Relaxed structures: Zn(0001) on MoN(10−10) (δ-MoN structure)

The metal film is strained to fit the substrate, and the learned potential PET-MAD placed it. DFT then relaxed the substrate's upper half and the film's two nearest planes, with the rest of the film rigid.

The interface (48 Mo, 48 N and 60 Zn atoms), relaxed in r2SCAN+rVV10:
156
Lattice="-5.7234 5.6299 0 -5.7234 -11.2597 0 0 0 28.4021" pbc="T T F"
N -7.148 -7.064 5.5
N -7.148 -1.434 5.5
N -1.424 -1.434 5.5
N -4.288 -7.074 5.59
N -7.145 -4.247 5.604
N -4.287 -1.444 5.59
N -7.145 1.383 5.604
N -1.422 1.383 5.604
N -4.287 4.186 5.59
Mo -8.536 -8.435 6.243
Mo -8.539 -5.682 6.24
Mo -5.752 -5.687 6.238
Mo -8.536 -2.805 6.243
Mo -2.812 -2.805 6.243
Mo -8.539 -0.052 6.24
Mo -5.752 -0.058 6.238
Mo -2.816 -0.052 6.24
Mo -5.752 5.572 6.238
Mo -5.762 -8.437 6.262
Mo -5.762 -2.807 6.262
Mo -5.762 2.823 6.262
N -10.011 -4.239 6.772
N -4.288 -4.239 6.772
N -4.288 1.391 6.772
N -8.572 -7.098 7.829
N -5.728 -7.012 7.83
N -8.572 -1.468 7.829
N -2.849 -1.468 7.829
N -5.728 -1.382 7.83
N -5.728 4.248 7.83
Mo -4.334 -8.477 8.55
Mo -9.959 -5.621 8.526
Mo -4.236 -5.621 8.526
Mo -4.334 -2.847 8.55
Mo -4.236 0.009 8.526
Mo -4.334 2.782 8.55
Mo -7.099 -8.467 8.59
Mo -7.216 -5.609 8.553
Mo -7.099 -2.838 8.59
Mo -7.216 0.021 8.553
Mo -1.493 0.021 8.553
Mo -7.099 2.792 8.59
N -5.723 -9.984 9.42
N -5.723 -4.354 9.42
N -8.585 -4.176 9.421
N -2.862 -4.176 9.421
N -5.723 1.276 9.42
N -2.862 1.454 9.421
N -10.017 -7.018 10.231
N -4.294 -7.032 10.234
N -4.287 -1.386 10.225
N -7.153 -7.061 10.267
N -7.165 -1.431 10.264
N -1.435 -1.412 10.265
Mo -5.674 -2.838 11.046
Mo -5.679 2.794 11.043
Mo -5.686 -8.472 11.071
Mo -5.767 -5.681 11.1
Mo -8.555 -5.649 11.129
Mo -8.637 -2.817 11.137
Mo -2.89 -2.803 11.118
Mo -5.769 -0.056 11.105
Mo -0.037 -0.051 11.134
Mo -8.575 -0.028 11.141
Mo -2.824 -0.015 11.148
Mo -2.891 2.816 11.12
N -7.141 -4.214 11.845
N -7.155 1.409 11.849
N -4.311 1.389 11.846
N -7.138 -9.835 11.895
N -10.036 -4.259 11.898
N -4.301 -4.242 11.857
N -8.592 -7.029 12.719
N -8.619 -1.434 12.793
N -2.853 -1.375 12.799
Mo -7.156 -5.616 13.436
Mo -4.316 -5.608 13.434
Mo -7.115 -2.809 13.386
Mo -4.313 -2.787 13.407
Mo -7.18 0.008 13.43
Mo -4.352 0.002 13.401
Mo -7.127 2.817 13.387
Mo -4.309 2.819 13.418
Mo -7.167 -8.439 13.478
Mo -4.35 -8.437 13.454
Mo -10.021 -5.626 13.496
Mo -1.407 0.009 13.463
N -5.75 -1.395 13.997
N -5.755 -6.995 14.072
N -8.55 -4.192 14.12
N -2.922 1.411 14.121
N -5.708 4.189 14.051
N -5.692 -4.174 14.232
N -2.863 -4.166 14.172
N -5.771 1.384 14.225
N -5.743 -9.86 14.405
Zn -8.585 -7 15.878
Zn -2.645 -2.964 16.025
Zn -6 -6.318 16.085
Zn -3.197 -5.526 16.061
Zn -8.033 -4.422 16.071
Zn -5.344 -3.698 16.143
Zn -7.12 -1.686 16.08
Zn -4.43 -1.15 16.102
Zn -6.172 0.904 16.131
Zn -3.459 1.634 16.06
Zn -5.447 3.58 16.053
Zn -6.655 -8.883 16.205
Zn -10.615 -5.115 16.188
Zn -9.673 -2.364 16.218
Zn -1.874 -0.502 16.23
Zn -3.714 -4.069 18.237
Zn -4.766 0.453 18.244
Zn -6.741 2.346 18.205
Zn -4.014 3.065 18.247
Zn -5.173 -9.286 18.331
Zn -7.125 -7.416 18.311
Zn -4.468 -6.638 18.337
Zn -9.031 -5.592 18.265
Zn -6.413 -4.821 18.277
Zn -8.251 -2.915 18.309
Zn -5.627 -2.168 18.256
Zn -7.487 -0.255 18.295
Zn -2.112 1.173 18.277
Zn -5.955 4.925 18.286
Zn -2.944 -1.478 18.392
Zn -6.74 -8.934 20.511
Zn -8.648 -7.058 20.511
Zn -5.977 -6.307 20.511
Zn -3.306 -5.556 20.511
Zn -10.556 -5.181 20.511
Zn -7.885 -4.43 20.511
Zn -5.214 -3.68 20.511
Zn -2.543 -2.929 20.511
Zn -9.793 -2.554 20.511
Zn -7.122 -1.803 20.511
Zn -4.451 -1.052 20.511
Zn -1.78 -0.302 20.511
Zn -6.359 0.824 20.511
Zn -3.688 1.575 20.511
Zn -5.596 3.452 20.511
Zn -5.214 -9.31 22.881
Zn -7.122 -7.433 22.881
Zn -4.451 -6.682 22.881
Zn -9.029 -5.556 22.881
Zn -6.359 -4.806 22.881
Zn -3.688 -4.055 22.881
Zn -8.266 -2.929 22.881
Zn -5.595 -2.178 22.881
Zn -2.925 -1.428 22.881
Zn -7.503 -0.302 22.881
Zn -4.832 0.449 22.881
Zn -2.161 1.2 22.881
Zn -6.74 2.325 22.881
Zn -4.069 3.076 22.881
Zn -5.977 4.953 22.881

The strained film alone (60 Zn atoms), relaxed in r2SCAN+rVV10:
60
Lattice="-5.7234 5.6299 0 -5.7234 -11.2597 0 0 0 28.4021" pbc="T T F"
Zn -6.743 -8.926 15.914
Zn -8.622 -7.053 15.934
Zn -5.957 -6.297 15.917
Zn -3.315 -5.557 15.918
Zn -10.528 -5.152 15.9
Zn -7.851 -4.417 15.912
Zn -5.201 -3.667 15.913
Zn -2.583 -2.93 15.918
Zn -9.79 -2.568 15.905
Zn -7.112 -1.801 15.919
Zn -4.452 -1.015 15.912
Zn -1.757 -0.314 15.903
Zn -6.37 0.83 15.911
Zn -3.699 1.568 15.918
Zn -5.549 3.477 15.914
Zn -5.222 -9.313 18.226
Zn -7.122 -7.436 18.23
Zn -4.451 -6.693 18.219
Zn -9.028 -5.553 18.226
Zn -6.355 -4.808 18.229
Zn -3.691 -4.062 18.241
Zn -8.271 -2.939 18.226
Zn -5.597 -2.182 18.229
Zn -2.935 -1.427 18.219
Zn -7.51 -0.305 18.229
Zn -4.856 0.449 18.237
Zn -2.177 1.184 18.221
Zn -6.743 2.342 18.203
Zn -4.069 3.072 18.237
Zn -5.97 4.964 18.223
Zn -6.74 -8.934 20.511
Zn -8.648 -7.058 20.511
Zn -5.977 -6.307 20.511
Zn -3.306 -5.556 20.511
Zn -10.556 -5.181 20.511
Zn -7.885 -4.43 20.511
Zn -5.214 -3.68 20.511
Zn -2.543 -2.929 20.511
Zn -9.793 -2.554 20.511
Zn -7.122 -1.803 20.511
Zn -4.451 -1.052 20.511
Zn -1.78 -0.302 20.511
Zn -6.359 0.824 20.511
Zn -3.688 1.575 20.511
Zn -5.596 3.452 20.511
Zn -5.214 -9.31 22.881
Zn -7.122 -7.433 22.881
Zn -4.451 -6.682 22.881
Zn -9.029 -5.556 22.881
Zn -6.359 -4.806 22.881
Zn -3.688 -4.055 22.881
Zn -8.266 -2.929 22.881
Zn -5.595 -2.178 22.881
Zn -2.925 -1.428 22.881
Zn -7.503 -0.302 22.881
Zn -4.832 0.449 22.881
Zn -2.161 1.2 22.881
Zn -6.74 2.325 22.881
Zn -4.069 3.076 22.881
Zn -5.977 4.953 22.881

The substrate's slab alone (48 Mo and 48 N atoms), relaxed in r2SCAN+rVV10:
96
Lattice="-5.7234 5.6299 0 -5.7234 -11.2597 0 0 0 28.4021" pbc="T T F"
N -7.148 -7.064 5.5
N -7.148 -1.434 5.5
N -1.424 -1.434 5.5
N -4.288 -7.074 5.59
N -7.145 -4.247 5.603
N -4.287 -1.444 5.59
N -7.145 1.383 5.603
N -1.422 1.383 5.603
N -4.287 4.186 5.59
Mo -8.536 -8.435 6.243
Mo -8.539 -5.682 6.24
Mo -5.752 -5.687 6.238
Mo -8.536 -2.805 6.243
Mo -2.812 -2.805 6.243
Mo -8.539 -0.052 6.24
Mo -5.752 -0.058 6.238
Mo -2.816 -0.052 6.24
Mo -5.752 5.572 6.238
Mo -5.762 -8.437 6.262
Mo -5.762 -2.807 6.262
Mo -5.762 2.823 6.262
N -10.011 -4.239 6.772
N -4.288 -4.239 6.772
N -4.288 1.391 6.772
N -8.572 -7.098 7.829
N -5.728 -7.012 7.83
N -8.572 -1.468 7.829
N -2.849 -1.468 7.829
N -5.728 -1.382 7.83
N -5.728 4.248 7.83
Mo -4.334 -8.477 8.55
Mo -9.959 -5.621 8.526
Mo -4.236 -5.621 8.526
Mo -4.334 -2.847 8.55
Mo -4.236 0.009 8.526
Mo -4.334 2.782 8.55
Mo -7.099 -8.467 8.59
Mo -7.216 -5.609 8.553
Mo -7.099 -2.838 8.59
Mo -7.216 0.021 8.553
Mo -1.493 0.021 8.553
Mo -7.099 2.792 8.59
N -5.723 -9.984 9.42
N -5.723 -4.354 9.42
N -8.585 -4.176 9.421
N -2.862 -4.176 9.421
N -5.723 1.276 9.42
N -2.862 1.454 9.421
N -10.007 -7.028 10.234
N -4.283 -7.028 10.234
N -4.283 -1.398 10.234
N -7.153 -7.021 10.27
N -7.152 -1.391 10.27
N -1.429 -1.391 10.27
Mo -5.707 -8.455 11.071
Mo -8.589 -8.425 11.132
Mo -5.711 -5.685 11.136
Mo -8.589 -2.795 11.132
Mo -5.707 -2.825 11.071
Mo -2.865 -2.795 11.132
Mo -5.711 -0.055 11.136
Mo -5.707 2.805 11.071
Mo -5.71 5.575 11.136
Mo -8.593 -5.657 11.153
Mo -8.593 -0.027 11.153
Mo -2.87 -0.027 11.153
N -7.143 -9.855 11.838
N -10.022 -4.221 11.845
N -7.143 -4.225 11.838
N -4.298 -4.221 11.845
N -7.143 1.405 11.838
N -4.298 1.409 11.845
N -8.582 -7.023 12.908
N -8.582 -1.394 12.908
N -2.858 -1.393 12.908
Mo -7.112 -8.466 13.41
Mo -4.326 -8.464 13.422
Mo -10.058 -5.587 13.437
Mo -7.109 -5.581 13.435
Mo -4.335 -5.587 13.437
Mo -7.112 -2.837 13.41
Mo -4.326 -2.834 13.422
Mo -7.109 0.049 13.435
Mo -4.335 0.043 13.437
Mo -1.386 0.049 13.435
Mo -7.112 2.793 13.41
Mo -4.326 2.796 13.422
N -5.721 -7.03 14.061
N -8.58 -4.181 14.082
N -2.857 -4.181 14.082
N -5.721 -1.4 14.061
N -2.857 1.449 14.082
N -5.721 4.23 14.061
N -5.721 -9.841 14.176
N -5.721 -4.211 14.176
N -5.721 1.419 14.176

The strained film alone (60 Zn atoms), relaxed in r2SCAN+rVV10:
60
Lattice="-5.7234 5.6299 0 -5.7234 -11.2597 0 0 0 28.4021" pbc="T T F"
Zn -6.975 -8.955 16.587
Zn -4.304 -8.204 16.587
Zn -8.882 -7.078 16.587
Zn -6.211 -6.328 16.587
Zn -3.54 -5.577 16.587
Zn -10.79 -5.202 16.587
Zn -8.119 -4.451 16.587
Zn -5.448 -3.7 16.587
Zn -2.777 -2.95 16.587
Zn -7.356 -1.824 16.587
Zn -4.685 -1.073 16.587
Zn -2.014 -0.323 16.587
Zn -6.593 0.803 16.587
Zn -3.922 1.554 16.587
Zn -5.83 3.431 16.587
Zn -5.463 -9.348 18.892
Zn -7.371 -7.472 18.892
Zn -4.7 -6.721 18.892
Zn -9.279 -5.595 18.892
Zn -6.608 -4.844 18.892
Zn -3.937 -4.094 18.892
Zn -8.515 -2.968 18.892
Zn -5.845 -2.217 18.892
Zn -3.174 -1.466 18.892
Zn -0.503 -0.716 18.892
Zn -7.752 -0.34 18.892
Zn -5.081 0.41 18.892
Zn -2.411 1.161 18.892
Zn -6.989 2.287 18.892
Zn -4.318 3.038 18.892
Zn -6.974 -8.949 21.142
Zn -4.304 -8.199 21.142
Zn -8.882 -7.073 21.142
Zn -6.211 -6.322 21.142
Zn -3.54 -5.571 21.142
Zn -10.79 -5.196 21.142
Zn -8.119 -4.445 21.142
Zn -5.448 -3.695 21.142
Zn -2.777 -2.944 21.142
Zn -7.356 -1.818 21.142
Zn -4.685 -1.068 21.142
Zn -2.014 -0.317 21.142
Zn -6.593 0.809 21.142
Zn -3.922 1.56 21.142
Zn -5.83 3.436 21.142
Zn -5.448 -9.325 23.513
Zn -7.356 -7.448 23.513
Zn -4.685 -6.697 23.513
Zn -9.264 -5.571 23.513
Zn -6.593 -4.821 23.513
Zn -3.922 -4.07 23.513
Zn -8.501 -2.944 23.513
Zn -5.83 -2.194 23.513
Zn -3.159 -1.443 23.513
Zn -0.488 -0.692 23.513
Zn -7.738 -0.317 23.513
Zn -5.067 0.434 23.513
Zn -2.396 1.184 23.513
Zn -6.975 2.31 23.513
Zn -4.304 3.061 23.513
